Monoclinic Cd3AsClI2 from first principles

This crystal was built from Cd3SbClI2 (Pm; itself a constructed crystal) by replacing Sb by As.

HSE06: hybrid DFT (our DFT code), gave the structure
r2SCAN: meta-GGA DFT (our DFT code), relaxed for itself
AM05+SOC: plane-wave DFT (VASP), at the HSE06 geometry
MACE-MPA-0: machine-learned potential, relaxed for itself

Computing times, on virtual CPUs of a shared AMD EPYC server
Method | k-points | One run
HSE06 (our DFT code) | 3×5×3 | 89 s on 2 CPUs
r2SCAN (our DFT code) | 3×5×3 | 56 s on 1 CPU
AM05+SOC (VASP) | 3×5×3 | not given
rSCAN (VASP) | 3×5×3 | not given
HSE12s (our DFT code) | 2×4×2 | 93 s on 1 CPU
MACE-MPA-0 | n/a | under 1 s on 1 CPU
One run is the wall time to compute the 7-atom cell from scratch, at fixed geometry with those k-points, plus any analysis of its bands, orbitals and charges, which differs between methods. Semilocal runs correct the energies, forces and stresses of HSE12s (our DFT code) for a coarse k-mesh, and a single run's time leaves them out.

The formation energy's elemental references include the I2 molecule.

The crystal is monoclinic (Pm). Its primitive cell in fractional coordinates:
a, b, c = 7.406, 4.521, 7.577 Å; α, β, γ = 90°, 88.97°, 90°
Cl 0.1826 0.5 0.0894
Cd 0.9937 0 0.0038
Cd 0.738 0 0.4905
Cd 0.5438 0.5 0.0683
As 0.6825 0 0.1567
I 0.0821 0 0.642
I 0.5551 0.5 0.6639

At 0 K, HSE06 finds no imaginary vibration at the zone centre, though PBEsol in our DFT code finds a vibration that is very soft or unstable.

Property | Method and value
Band gap (eV) | HSE06 gives 1.59, r2SCAN gives 1.21, AM05+SOC gives 0.76
Formation energy (eV/atom) | HSE06 gives −0.692, r2SCAN gives −0.730, MACE-MPA-0 gives −0.635
Volume per atom (Å³) | HSE06 gives 36.24, r2SCAN gives 35.51, MACE-MPA-0 gives 37.03
Bulk modulus (GPa) | MACE-MPA-0 gives 17
Harmonic-mean electron mass (m_e) | r2SCAN gives 0.180
Harmonic-mean hole mass (m_e) | r2SCAN gives 0.30
Shear modulus (GPa) | MACE-MPA-0 gives 6
Debye temperature from elasticity (K) | MACE-MPA-0 gives 120

In HSE06 the gap is direct.